Relaxed structures: P43212 SiO2(101) on Fd-3m Si(100)

1 cell of SiO2(101) on 6 of Si(100), with [010] along [011]; the film is strained by +2.2% and +0.9% in the plane and −1.2% along its normal. The learned potential PET-MAD placed the film on the substrate, for up to three pairs of terminations. DFT then relaxed up to 6 Å on each side of the interface, with the rest of the substrate held and the rest of the film rigid, and the same atoms of each slab alone.

The interface (12 H, 96 O and 150 Si atoms), relaxed in r2SCAN+rVV10:
258
Lattice="7.6806 0 0 0 11.5209 0 0 0 60.48" pbc="T T F"
H 1.923 1.66 7.305
H 5.763 1.66 7.305
H 1.923 5.5 7.305
H 5.763 5.5 7.305
H 1.923 9.34 7.305
H 5.763 9.34 7.305
H 1.915 3.691 8.455
H 5.755 3.691 8.455
H 1.915 7.531 8.455
H 5.755 7.531 8.455
H 1.915 11.371 8.455
H 5.755 11.371 8.455
Si 1.92 2.223 8.679
Si 5.76 2.223 8.679
Si 1.92 6.063 8.679
Si 5.76 6.063 8.679
Si 1.92 9.904 8.679
Si 5.76 9.904 8.679
Si 3.839 1.896 9.97
Si 7.679 1.896 9.97
Si 3.839 5.736 9.97
Si 7.679 5.736 9.97
Si 3.839 9.576 9.97
Si 7.679 9.576 9.97
Si 0 3.818 11.326
Si 3.841 3.818 11.326
Si 0 7.658 11.326
Si 3.841 7.658 11.326
Si 0 11.498 11.326
Si 3.841 11.498 11.326
Si 1.92 0.002 12.683
Si 5.76 0.002 12.683
Si 1.92 3.842 12.683
Si 5.76 3.842 12.683
Si 1.92 7.683 12.683
Si 5.76 7.683 12.683
Si 1.92 1.92 14.037
Si 5.76 1.92 14.037
Si 1.92 5.76 14.037
Si 5.76 5.76 14.037
Si 1.92 9.601 14.037
Si 5.76 9.601 14.037
Si 0 1.92 15.395
Si 3.84 1.92 15.395
Si 0 5.76 15.395
Si 3.84 5.76 15.395
Si 0 9.601 15.395
Si 3.84 9.601 15.395
Si 0 0 16.753
Si 3.84 0 16.753
Si 0 3.84 16.753
Si 3.84 3.84 16.753
Si 0 7.681 16.753
Si 3.84 7.681 16.753
Si 1.92 0 18.11
Si 5.76 0 18.11
Si 1.92 3.84 18.11
Si 5.76 3.84 18.11
Si 1.92 7.681 18.11
Si 5.76 7.681 18.11
Si 1.92 1.92 19.468
Si 5.76 1.92 19.468
Si 1.92 5.76 19.468
Si 5.76 5.76 19.468
Si 1.92 9.601 19.468
Si 5.76 9.601 19.468
Si 0 1.92 20.826
Si 3.84 1.92 20.826
Si 0 5.76 20.826
Si 3.84 5.76 20.826
Si 0 9.601 20.826
Si 3.84 9.601 20.826
Si 0 0 22.184
Si 3.84 0 22.184
Si 0 3.84 22.184
Si 3.84 3.84 22.184
Si 0 7.681 22.184
Si 3.84 7.681 22.184
Si 1.92 0 23.541
Si 5.76 0 23.541
Si 1.92 3.84 23.541
Si 5.76 3.84 23.541
Si 1.92 7.681 23.541
Si 5.76 7.681 23.541
Si 1.92 1.92 24.899
Si 5.76 1.92 24.899
Si 1.92 5.76 24.899
Si 5.76 5.76 24.899
Si 1.92 9.601 24.899
Si 5.76 9.601 24.899
Si 0.011 1.831 26.248
Si 0.012 5.826 26.242
Si 0.036 9.618 26.248
Si 3.833 1.929 26.26
Si 3.813 5.714 26.262
Si 3.813 9.629 26.323
Si 7.559 3.827 27.418
Si 3.718 7.625 27.605
Si 3.904 0.082 27.705
Si 3.793 3.811 27.666
Si 0.089 7.761 27.659
Si 0.138 11.45 27.712
Si 1.72 3.789 28.818
Si 5.715 7.64 28.775
Si 5.774 3.649 28.931
Si 5.891 0.038 29.01
Si 2.05 0.101 29.236
Si 1.959 7.755 29.251
Si 0.941 5.653 29.965
Si 6.138 5.685 29.999
Si 5.427 9.515 30.127
Si 0.992 2.082 30.28
Si 6.248 1.887 30.45
Si 2.97 9.818 30.605
O 5.289 5.732 31.443
O 1.276 5.163 31.76
O 0.379 7.627 31.909
Si 6.742 8.687 31.916
Si 1.348 3.412 32.217
O 2.81 10.259 32.218
O 3.063 7.001 32.386
Si 1.487 6.644 32.586
Si 4.654 6.622 32.623
O 7.376 9.952 32.662
O 5.564 7.962 32.802
O 2.776 3.383 32.988
O 0.119 3.298 33.287
O 5.226 2.643 33.648
O 7.145 0.742 33.678
Si 2.897 10.847 33.739
O 3.247 0.918 33.839
Si 6.754 2.273 34.002
Si 3.665 2.481 34.014
O 4.79 5.824 34.017
Si 7.565 10.751 34.035
O 1.132 6.461 34.118
O 1.446 10.656 34.457
O 4.012 10.017 34.573
O 6.609 10.075 35.154
O 3.384 3.079 35.506
Si 5.287 6.266 35.501
O 6.907 2.417 35.593
Si 5.157 9.478 35.587
Si 0.728 6.215 35.665
O 5.14 7.865 35.678
O 6.834 5.849 35.759
O 1.655 5.002 36.177
Si 3.101 4.333 36.503
O 4.295 5.443 36.476
O 1.044 7.579 36.467
Si 6.94 1.819 37.073
O 4.89 9.992 37.093
O 0.59 0.922 37.273
O 5.589 1.002 37.434
O 1.201 9.925 37.679
O 3.09 0.257 37.854
Si 1.113 8.335 37.9
O 7.028 3.154 37.967
O 3.025 3.82 38.021
Si 4.641 11.325 37.956
Si 1.529 11.44 38.116
O 2.445 7.833 38.666
O 7.438 7.997 38.714
O 6.852 5.467 39.169
O 4.95 7.299 39.313
Si 7.247 3.914 39.37
O 5.037 10.965 39.471
Si 2.676 4.089 39.569
Si 6.516 6.995 39.579
O 1.193 0.125 39.676
O 1.111 3.783 39.839
Si 3.404 7.169 39.781
O 3.011 5.615 39.984
O 3.599 3.085 40.432
O 6.287 3.246 40.481
Si 5.372 11.167 41.032
O 6.866 7.27 41.127
Si 4.953 2.749 41.248
O 3.179 7.931 41.181
Si 0.803 11.286 41.192
O 6.932 10.834 41.299
O 5.035 1.159 41.475
O 1.754 10.093 41.715
O 4.437 10.156 41.872
O 1.053 1.103 42.05
Si 3.1 9.268 42.074
O 4.89 3.464 42.684
Si 6.94 6.812 42.663
O 0.59 5.915 42.863
O 5.589 5.996 43.024
O 1.201 3.398 43.269
O 3.09 5.251 43.444
Si 1.113 1.808 43.491
Si 4.641 4.798 43.547
O 7.028 8.148 43.558
O 3.025 8.813 43.611
Si 1.529 4.913 43.706
O 2.445 1.306 44.257
O 7.438 1.47 44.305
O 6.852 10.461 44.76
O 4.95 0.772 44.904
Si 7.247 8.907 44.96
O 5.037 4.438 45.062
Si 6.516 0.468 45.17
Si 2.676 9.083 45.16
O 1.193 5.118 45.267
Si 3.404 0.642 45.371
O 1.111 8.776 45.429
O 3.011 10.609 45.574
O 3.599 8.079 46.022
O 6.287 8.24 46.072
Si 5.372 4.64 46.623
O 6.866 0.743 46.718
O 3.179 1.404 46.771
Si 0.803 4.759 46.783
Si 4.953 7.743 46.838
O 6.932 4.307 46.89
O 5.035 6.153 47.065
O 1.754 3.565 47.305
O 4.437 3.629 47.462
O 1.053 6.096 47.64
Si 3.1 2.741 47.665
O 0.743 10.676 47.992
Si 7.184 0.175 48.194
O 4.981 8.479 48.286
O 1.628 8.357 48.911
O 3.291 10.391 48.897
O 5.9 10.934 48.943
Si 1.353 6.759 49.074
Si 1.717 9.963 49.079
O 7.573 1.409 49.151
O 3.117 2.292 49.215
Si 4.757 9.791 49.151
O 2.762 6.08 49.539
O 7.351 3.97 49.761
O 5.356 5.633 49.939
O 0.139 6.509 50.086
Si 7.648 2.512 50.321
O 1.23 10.544 50.491
Si 3.897 5.603 50.573
Si 6.838 5.313 50.652
Si 2.885 2.689 50.752
O 4.809 9.254 50.789
O 1.357 2.434 51.117
O 3.463 4.137 51.13
O 6.456 2.049 51.386
O 3.769 1.585 51.63
Si 5.261 1.153 51.763
O 3.864 6.688 51.814
Si 3.7 8.223 52.092
O 2.232 8.759 52.055
O 7.309 9.297 52.108
Si 1.133 10.077 52.075
O 6.793 5.049 52.176
Si 5.791 9.669 52.159
O 5.526 11.27 52.395
O 4.816 8.808 53.132
O 1.369 11.13 53.178

The strained slab of P43212 SiO2(101) alone (96 O and 48 Si atoms), relaxed in r2SCAN+rVV10:
144
Lattice="7.6806 0 0 0 11.5209 0 0 0 35.84" pbc="T T F"
O 0.995 7.193 7.137
O 5.346 4.856 7.197
O 1.736 4.75 7.908
Si 2.025 6.351 8.058
O 3.536 6.734 8.068
Si 5.049 5.963 8.2
Si 7.631 7.766 8.244
O 2.876 11.044 8.166
O 6.16 7.237 8.305
Si 1.46 3.319 8.462
O 0.098 9.308 8.51
O 7.663 2.87 8.629
O 2.642 2.452 8.918
O 7.306 0.34 9.176
O 5.217 2.056 9.154
Si 6.751 1.8 9.517
O 1.064 6.783 9.468
Si 0.104 10.405 9.726
Si 3.008 10.737 9.662
O 4.965 5.563 9.801
Si 3.83 1.982 9.971
O 4.023 9.523 10.175
O 1.544 10.41 10.416
O 3.558 0.537 10.57
O 6.655 9.908 10.765
O 6.972 2.237 11.054
O 3.748 3.098 11.142
Si 0.942 6.261 11.109
Si 5.55 6.106 11.183
Si 5.226 9.285 11.202
O 7.138 5.674 11.281
O 2.082 5.131 11.352
O 5.458 7.69 11.417
O 1.14 7.574 11.984
Si 3.373 4.346 12.075
O 4.63 5.348 12.29
Si 6.951 1.79 12.605
O 4.901 9.963 12.625
O 0.601 0.893 12.805
O 5.6 0.973 12.966
O 1.212 9.896 13.21
O 3.101 0.229 13.386
Si 1.124 8.306 13.432
O 7.039 3.126 13.499
Si 4.652 11.297 13.488
O 3.036 3.791 13.553
Si 1.54 11.412 13.648
O 2.456 7.804 14.198
O 7.449 7.968 14.246
O 6.863 5.439 14.701
O 4.961 7.27 14.845
Si 7.258 3.885 14.902
O 5.048 10.937 15.003
Si 2.687 4.06 15.101
Si 6.527 6.967 15.111
O 1.204 0.096 15.209
Si 3.415 7.14 15.313
O 1.122 3.754 15.371
O 3.022 5.587 15.516
O 3.61 3.057 15.964
O 6.298 3.218 16.013
Si 5.383 11.139 16.564
O 6.877 7.242 16.659
O 3.19 7.903 16.713
Si 0.814 11.258 16.724
Si 4.964 2.721 16.78
O 6.943 10.806 16.831
O 5.046 1.131 17.007
O 1.765 10.064 17.247
O 4.448 10.128 17.404
O 1.064 1.074 17.582
Si 3.111 9.24 17.606
O 4.901 3.436 18.216
Si 6.951 6.784 18.195
O 0.601 5.887 18.395
O 5.6 5.967 18.556
O 1.212 3.369 18.801
Si 1.124 1.779 19.023
O 3.101 5.222 18.976
Si 4.652 4.77 19.079
O 7.039 8.12 19.09
O 3.036 8.785 19.143
Si 1.54 4.885 19.238
O 2.456 1.277 19.789
O 7.449 1.441 19.837
O 6.863 10.432 20.292
O 4.961 0.743 20.436
Si 7.258 8.879 20.492
O 5.048 4.41 20.594
Si 6.527 0.439 20.702
Si 2.687 9.054 20.692
O 1.204 5.09 20.799
Si 3.415 0.613 20.903
O 1.122 8.748 20.961
O 3.022 10.581 21.106
O 3.61 8.05 21.554
O 6.298 8.211 21.604
O 6.877 0.715 22.25
Si 5.383 4.612 22.155
O 3.19 1.376 22.303
Si 0.814 4.731 22.315
O 6.943 4.278 22.422
Si 4.964 7.714 22.371
O 5.046 6.124 22.597
O 1.765 3.537 22.837
O 4.448 3.601 22.994
Si 3.111 2.713 23.197
O 1.064 6.068 23.172
O 0.754 10.648 23.524
Si 7.195 0.146 23.726
O 4.992 8.451 23.818
O 1.639 8.328 24.443
O 3.302 10.363 24.428
O 5.911 10.906 24.475
Si 1.364 6.73 24.606
Si 1.728 9.935 24.611
O 7.584 1.381 24.683
O 3.128 2.263 24.747
Si 4.768 9.763 24.683
O 2.773 6.052 25.071
O 7.362 3.942 25.293
O 5.367 5.605 25.471
O 0.15 6.481 25.618
Si 7.659 2.483 25.853
O 1.241 10.516 26.023
Si 3.908 5.575 26.105
Si 6.849 5.284 26.183
Si 2.896 2.661 26.284
O 4.82 9.226 26.321
O 1.368 2.405 26.649
O 3.474 4.108 26.662
O 6.467 2.021 26.918
O 3.781 1.556 27.162
Si 5.272 1.125 27.295
O 3.875 6.66 27.346
Si 3.711 8.195 27.624
O 2.243 8.731 27.587
O 7.32 9.269 27.64
Si 1.144 10.049 27.607
O 6.804 5.021 27.708
Si 5.802 9.641 27.691
O 5.537 11.242 27.927
O 4.827 8.779 28.663
O 1.379 11.101 28.71
